Relaxed surfaces of ZnSbInTe (P3m1)

Miller indices refer to the conventional cell with roughly a = 4.4 Å, c = 7.4 Å. A slab's termination, or an adsorbate's site, needn't be the most stable one. Unless it was free, the lattice is the bulk crystal's, which may come from another functional.

A (0001) slab (2 In, 2 Sb, 2 Te and 2 Zn atoms), relaxed in r2SCAN+rVV10 with the first 4 atoms held:
8
Lattice="4.4412 0 0 -2.2206 3.8462 0 0 0 26.2098" pbc="T T F"
In 0 2.564 10.302
Te 0 0 11.652
Zn 0 0 14.558
Sb 0 2.564 14.939
Zn 0 0 7.498
Sb 0 2.564 7.508
In 0 2.564 17.715
Te 0 0 19.024
